Relaxed point defects in CdSnO3 (Pnma)

Each is one defect in a periodic cell, named by the atoms that it adds and removes. Nearby atoms may have rearranged, and its site needn't be the most stable one. Unless it was free, the lattice is the bulk crystal's, which may come from another functional.

Sn in place of one O atom (Cd16O47Sn17, charge +3, atomic moments summing to 0.8 μB), loosely relaxed in r2SCAN:
80
Lattice="0 0 10.9515 -5.6004 -7.9046 5.4757 5.6004 -7.9046 5.4757" pbc="T T T"
O 0.214 -2 3.337
O 1.733 -4.39 3.757
O -1.088 -4.451 4.403
Cd 0.236 -5.954 5.45
Sn 2.809 -3.999 5.496
Cd -0.257 -1.955 5.534
O -3.046 -5.915 5.964
O 2.495 -5.95 6.073
O 0.982 -8.325 6.471
O 1.167 -3.414 6.535
O -4.439 -8.31 6.664
O -1.591 -3.36 7.079
O -1.779 -8.35 7.224
O 3.682 -8.433 7.159
O -0.231 -5.88 7.642
Cd 2.45 -9.992 8.146
Cd -2.452 -5.102 8.06
Sn -0.01 -11.862 8.236
Cd -3.104 -10.273 8.24
Sn 5.28 -8.023 8.174
Sn 0.039 -7.884 8.217
Sn 0.116 -3.887 8.205
Cd 3.017 -5.918 8.265
Sn -3.167 -7.484 8.462
O 0.233 -9.852 8.831
O 0.346 -1.937 8.824
O 1.707 -12.271 9.239
O 1.773 -4.344 9.245
O 1.616 -7.332 9.349
O -1.28 -7.468 9.833
O -1.062 -12.281 9.945
O 4.475 -7.431 9.919
O -1.072 -4.337 9.877
O 3.063 -9.842 10.309
O -2.536 -9.877 10.398
Cd 0.26 -13.848 10.908
Sn 2.816 -11.802 10.859
Cd 0.212 -5.941 10.856
Cd -0.215 -10.019 11.031
Sn 2.753 -7.898 10.974
Sn -2.798 -3.964 11.001
Sn 2.798 -3.983 10.97
Cd -0.273 -2 10.983
Sn -2.736 -7.984 11.244
O -3.064 -5.974 11.571
O 2.473 -5.928 11.57
O -4.607 -8.243 11.925
O 1.031 -8.396 11.979
O 1.108 -3.461 12.025
O 1.23 -11.439 12.128
O -1.627 -11.419 12.593
O 3.872 -8.336 12.645
O -1.674 -3.481 12.614
O -1.715 -8.47 12.819
O -0.308 -5.972 13.045
O -0.29 -13.905 13.117
Cd 2.522 -9.807 13.621
Sn -0.019 -11.888 13.732
Cd -2.995 -10.035 13.727
Sn 0.017 -7.927 13.712
Sn 5.573 -7.9 13.713
Cd 3.05 -5.961 13.732
Sn -0.028 -4.016 13.67
Cd -2.536 -5.913 13.788
O 0.293 -9.909 14.302
O -3.938 -7.393 14.739
O 1.71 -7.436 14.711
O 1.564 -12.398 14.925
O -1.132 -12.354 15.381
O -1.084 -7.437 15.376
O 4.524 -7.523 15.457
O 3.039 -9.911 15.805
O -2.498 -9.886 15.889
Sn -2.798 -7.917 16.319
Sn 2.735 -7.932 16.388
Cd 0.206 -13.834 16.458
Cd -0.23 -9.96 16.468
O 1.132 -11.385 17.551
O -1.644 -11.401 18.068
O -0.324 -13.829 18.625

Sn in place of one O atom (Cd16O47Sn17, charge +5, atomic moments summing to 0.8 μB), loosely relaxed in r2SCAN:
80
Lattice="0 0 10.9515 -5.6004 -7.9046 5.4757 5.6004 -7.9046 5.4757" pbc="T T T"
Sn -0.034 -0.05 2.72
Cd 1.855 -2.742 2.93
O -0.15 -2.046 3.37
O 1.531 -4.635 3.929
O -1.265 -4.511 4.371
Cd 0.147 -5.987 5.274
Sn -2.789 -7.835 5.477
Sn 2.761 -4.142 5.6
Cd -0.316 -1.931 5.592
O -3.092 -5.904 6.094
O 2.485 -6.073 6.257
O 1.193 -3.305 6.553
O 4.357 -8.537 6.748
O -1.087 -8.176 6.749
O 1.59 -8.69 6.751
O -1.667 -3.448 7.105
O -3.676 -8.337 7.471
O -0.154 -5.769 7.481
Sn 0.545 -7.564 7.961
Sn -0.035 -11.8 8.221
Cd 2.769 -9.916 8.209
Cd -2.463 -5.709 8.182
Sn 0.031 -3.833 8.181
Sn -1.839 -9.026 8.401
Cd 3.19 -5.74 8.411
O 0.067 -9.597 8.849
O 0.291 -1.878 8.809
O 1.638 -12.15 9.276
O 1.683 -4.277 9.312
O -1.549 -7.337 9.527
O 1.691 -7.126 9.462
O 4.502 -7.385 9.835
O -1.14 -4.408 9.818
O -1.119 -12.07 9.981
O -2.688 -9.707 10.165
O 2.966 -9.807 10.361
Cd 0.279 -5.839 10.804
Cd 0.185 -13.738 10.875
Cd -0.313 -2.173 10.905
Sn 2.76 -11.805 10.959
Sn 2.821 -7.837 11.01
Cd -0.207 -9.977 11.099
Sn -2.791 -7.826 11.147
O -3.11 -5.911 11.627
O 2.609 -5.83 11.63
O -4.594 -8.196 11.938
O 1.122 -8.353 12.021
O 0.962 -3.602 12.025
O 1.139 -11.401 12.104
O -1.627 -8.639 12.522
O -1.832 -3.535 12.532
O 3.914 -8.359 12.621
O -1.708 -11.518 12.684
O -0.395 -6.061 12.901
O -0.189 -13.901 13.076
Cd 2.509 -9.856 13.536
Sn -0.04 -7.952 13.65
Sn -0.315 -4.192 13.612
Sn 0.016 -11.892 13.731
Cd -3.016 -9.975 13.716
Cd 2.942 -6.044 13.781
Cd -2.764 -5.932 13.835
O 0.25 -9.913 14.281
O 1.586 -12.577 14.825
O 1.499 -7.459 14.914
O -4.132 -7.334 14.974
O -1.327 -7.351 15.114
O 4.337 -7.207 15.22
O -1.148 -12.245 15.416
O 3.016 -9.935 15.68
O -2.622 -9.799 15.923
Sn 2.702 -11.864 16.365
Cd -0.131 -9.858 16.416
Sn 2.891 -7.963 16.357
Cd 0.154 -13.771 16.466
Sn -2.821 -11.771 16.483
O 0.968 -11.451 17.44
O -1.779 -11.015 18.273
O -0.352 -13.733 18.612
Sn -0.045 -15.738 19.174

Sn in place of one Cd atom (Cd15O48Sn17, charge +2), loosely relaxed in r2SCAN:
80
Lattice="0 0 10.9515 -5.6004 -7.9046 5.4757 5.6004 -7.9046 5.4757" pbc="T T T"
O 0.284 -1.936 3.333
O 1.679 -4.398 3.776
O -1.101 -4.398 4.413
Cd 0.245 -5.928 5.388
Sn 2.799 -3.956 5.444
Sn -2.797 -3.95 5.467
Cd -0.249 -1.986 5.522
O 2.5 -5.928 6.035
O -3.082 -5.927 6.069
O -4.494 -8.36 6.526
O 1.132 -8.423 6.542
O 1.129 -3.434 6.54
O 3.898 -8.34 7.141
O -1.736 -8.325 7.192
O -1.74 -3.533 7.197
O -0.223 -5.929 7.59
Cd -3.065 -9.918 8.115
Cd 2.557 -9.837 8.177
Sn 0.011 -7.904 8.198
Sn 5.592 -7.894 8.183
Cd -2.504 -5.928 8.249
Cd 3.014 -5.927 8.209
Sn 0.01 -3.952 8.198
O 0.302 -9.882 8.795
O 0.302 -1.971 8.793
O 1.685 -12.326 9.25
O 1.722 -7.438 9.278
O 1.722 -4.417 9.276
O -4.028 -7.274 9.394
O -1.128 -12.384 9.804
O -1.124 -7.41 9.866
O -1.123 -4.445 9.866
O 4.585 -7.311 9.977
O -2.496 -9.886 10.305
O 3.11 -9.853 10.352
Cd 0.264 -13.832 10.872
Sn -2.765 -7.945 10.946
Cd 0.266 -5.928 10.882
Sn -2.764 -3.91 10.947
Cd -0.226 -9.892 10.984
Sn 2.806 -7.88 10.968
Sn 2.806 -3.977 10.969
Cd -0.224 -1.964 10.982
O -3.172 -5.927 11.537
O 2.504 -5.928 11.601
O -4.56 -8.243 11.896
O 1.105 -11.401 12.003
O 1.095 -8.379 12.004
O 1.092 -3.479 12.003
O -1.705 -11.425 12.621
O -1.72 -8.402 12.633
O 3.917 -8.383 12.611
O -1.722 -3.456 12.637
O -0.306 -13.834 13.064
O -0.335 -5.929 13.064
Cd 2.535 -9.84 13.591
Sn -5.59 -7.912 13.649
Sn -0.009 -11.867 13.66
Cd -3.042 -9.923 13.654
Sn -0.014 -7.913 13.675
Sn -0.014 -3.943 13.675
Cd -2.548 -5.928 13.758
Cd 3.053 -5.929 13.777
O 0.283 -9.919 14.285
O 1.679 -7.46 14.731
O -3.915 -7.437 14.727
O 1.571 -12.49 14.87
O 4.472 -7.376 15.278
O -1.101 -7.458 15.364
O -1.015 -12.453 15.454
O -2.491 -9.91 15.83
O 3.105 -9.875 15.781
Sn 0.4 -13.833 16.273
Sn -2.796 -7.906 16.418
Sn 2.799 -7.901 16.396
Cd -0.249 -9.869 16.474
O 1.041 -11.515 17.373
O -1.685 -11.379 18.09
O -0.211 -13.832 18.287
Sn 0.009 -11.848 19.126

One Cd vacancy (Cd39O120Sn40, charge -2), relaxed in r2SCAN:
199
Lattice="5.6004 7.9046 -10.9515 5.6004 -7.9046 -10.9515 -11.2007 7.9046 -5.4757" pbc="T T T"
Cd 2.543 5.973 -24.678
Sn 5.597 3.954 -24.635
Sn 0.013 7.937 -24.591
O 0.272 5.921 -24.027
O 4.49 3.472 -22.963
O -1.156 8.339 -23.017
O 3.08 5.932 -22.487
Cd 5.864 1.976 -21.961
Sn -2.799 3.951 -21.9
Sn 2.796 3.961 -21.901
Sn -2.77 7.929 -21.906
Cd -0.264 5.961 -21.84
O 2.528 1.976 -21.294
O 8.124 1.977 -21.254
O 1.084 4.398 -20.855
O 1.171 7.339 -20.776
O 9.535 -0.481 -20.248
O -1.702 4.414 -20.221
O 3.895 4.418 -20.214
O -1.682 7.411 -20.234
O -0.276 1.975 -19.765
O 5.307 1.976 -19.78
O -0.33 9.881 -19.68
Sn 5.597 0.001 -19.166
Sn -0.001 3.962 -19.165
Sn 5.598 3.951 -19.166
Cd -3.057 5.933 -19.232
Cd 2.53 5.953 -19.248
Sn 0.007 7.945 -19.198
Cd -2.532 1.976 -19.093
Cd 3.052 1.975 -19.103
Cd -2.524 9.881 -19.096
Cd 8.715 1.977 -19.032
O 0.266 5.936 -18.553
O 1.685 0.475 -18.095
O 7.271 0.477 -18.093
O -3.912 3.474 -18.098
O 1.686 3.475 -18.095
O 7.272 3.477 -18.094
O -3.903 8.385 -18.092
O 1.697 8.382 -18.09
O -3.904 11.378 -18.093
O -1.113 0.473 -17.496
O 4.487 0.478 -17.49
O -1.114 3.477 -17.497
O 4.486 3.476 -17.491
O -1.092 8.331 -17.459
O -1.092 11.43 -17.46
O 8.66 -1.987 -17.024
O -2.54 5.924 -17.042
O 3.084 5.93 -17.046
Cd -5.338 1.978 -16.485
Cd 0.254 1.975 -16.495
Cd 5.865 1.977 -16.498
Cd -5.332 9.882 -16.493
Cd 0.258 9.881 -16.513
Cd 5.354 -1.968 -16.363
Sn -2.804 -0.002 -16.423
Sn 2.801 -0.004 -16.429
Sn -2.804 3.953 -16.423
Sn 2.8 3.956 -16.429
Cd -0.261 5.941 -16.371
Cd 5.352 5.923 -16.363
Sn -2.796 7.897 -16.414
Sn 2.802 7.904 -16.425
Sn -2.796 11.863 -16.416
O -3.061 1.976 -15.817
O 2.52 1.976 -15.814
O 8.079 1.978 -15.804
O -3.072 9.881 -15.808
O 6.705 -3.483 -15.359
O -4.498 -0.457 -15.36
O 1.12 -0.482 -15.359
O 6.726 -0.474 -15.356
O -4.498 4.41 -15.36
O 1.12 4.434 -15.358
O 6.725 4.43 -15.356
O -4.496 7.434 -15.363
O -4.495 12.329 -15.363
O 1.117 7.426 -15.347
O 3.91 -3.474 -14.753
O -1.652 -0.496 -14.79
O 3.918 -0.474 -14.756
O -1.652 4.448 -14.791
O 3.918 4.429 -14.756
O 3.91 7.428 -14.752
O -1.702 7.422 -14.73
O -1.702 12.34 -14.732
O -5.843 1.978 -14.312
O -0.271 1.976 -14.302
O 5.317 1.977 -14.3
O -5.875 9.882 -14.305
O -0.274 9.881 -14.307
Cd 2.542 -1.973 -13.752
Cd 2.542 5.928 -13.751
Sn 5.6 -3.952 -13.686
Sn 0.005 -0.003 -13.687
Sn 5.611 0.001 -13.687
Sn 0.004 3.955 -13.686
Sn 5.61 3.954 -13.687
Cd -3.058 5.883 -13.727
Sn -5.596 7.905 -13.683
Sn -0.003 7.903 -13.683
Sn -5.597 11.86 -13.684
Cd -2.536 1.976 -13.621
Cd 3.066 1.976 -13.624
Sn -5.588 3.923 -13.639
Cd -2.534 9.88 -13.619
O 0.287 -1.979 -13.068
O 5.878 -1.976 -13.067
O -5.328 5.938 -13.076
O 0.287 5.931 -13.067
O 5.877 5.931 -13.067
O -3.788 0.348 -12.732
O -3.788 3.606 -12.734
O 1.688 -4.432 -12.613
O 1.705 0.469 -12.63
O 1.704 3.484 -12.631
O -3.907 8.387 -12.622
O 1.688 8.385 -12.612
O -3.908 11.376 -12.622
O -6.755 3.525 -12.063
O 4.482 -4.437 -12.025
O -1.091 0.451 -12.01
O 4.497 0.475 -12.016
O -1.092 3.501 -12.011
O 4.496 3.479 -12.016
O -6.714 8.393 -12.02
O -1.11 8.384 -12.011
O 4.482 8.391 -12.024
O -6.714 11.371 -12.02
O 3.082 -1.978 -11.566
O 3.082 5.932 -11.566
O -2.52 5.925 -11.537
Cd 0.23 1.976 -11.001
Sn -8.372 3.933 -10.955
Sn -2.848 3.9 -10.951
Sn 2.803 3.955 -10.95
Cd -5.339 9.881 -11.003
Sn 2.8 -3.956 -10.938
Cd 5.339 -1.993 -10.866
Cd -0.284 -1.947 -10.876
Sn 2.803 -0.002 -10.95
Sn -2.847 0.051 -10.949
Cd -5.866 5.894 -10.89
Cd -0.284 5.898 -10.876
Cd 5.339 5.947 -10.866
Sn -8.399 7.908 -10.948
Sn -2.805 7.895 -10.949
Sn 2.8 7.91 -10.937
O -2.924 1.976 -10.313
O 2.52 1.976 -10.343
O -8.682 9.882 -10.332
O 1.097 -3.471 -9.892
O 1.126 -0.48 -9.877
O 1.126 4.432 -9.877
O 1.097 7.424 -9.892
O -4.517 7.457 -9.905
O -4.429 4.518 -9.825
O 3.934 -3.47 -9.297
O -1.668 -0.469 -9.293
O 3.91 -0.468 -9.274
O -7.283 4.449 -9.283
O -1.669 4.421 -9.294
O 3.91 4.422 -9.275
O -7.304 7.444 -9.269
O -1.707 7.438 -9.262
O -0.233 1.976 -8.802
Cd 2.563 -1.998 -8.265
Cd -8.659 5.925 -8.28
Cd -3.071 5.902 -8.296
Cd 2.563 5.952 -8.264
Sn 0.006 -0.004 -8.212
Cd 3.059 1.976 -8.15
Sn -5.593 3.912 -8.248
Sn 0.005 3.957 -8.212
Sn -5.602 7.893 -8.214
Cd -2.528 1.976 -8.144
O 0.284 -1.978 -7.598
O -5.335 5.92 -7.602
O 0.285 5.931 -7.598
O 1.692 0.477 -7.141
O -3.903 3.477 -7.14
O 1.692 3.476 -7.141
O -9.512 8.384 -7.146
O -1.102 0.47 -6.533
O -1.102 3.483 -6.533
O 3.058 -1.962 -6.073
O -8.141 5.933 -6.09
O -2.515 5.928 -6.095
Cd 0.265 1.977 -5.543
Sn -2.799 3.954 -5.474
Cd -5.862 5.915 -5.421
O -3.073 1.977 -4.853
O 1.103 -0.467 -4.407
O -4.482 4.431 -4.396
O -0.279 1.977 -3.355
Sn 0 0.002 -2.734
Cd -2.539 1.976 -2.665
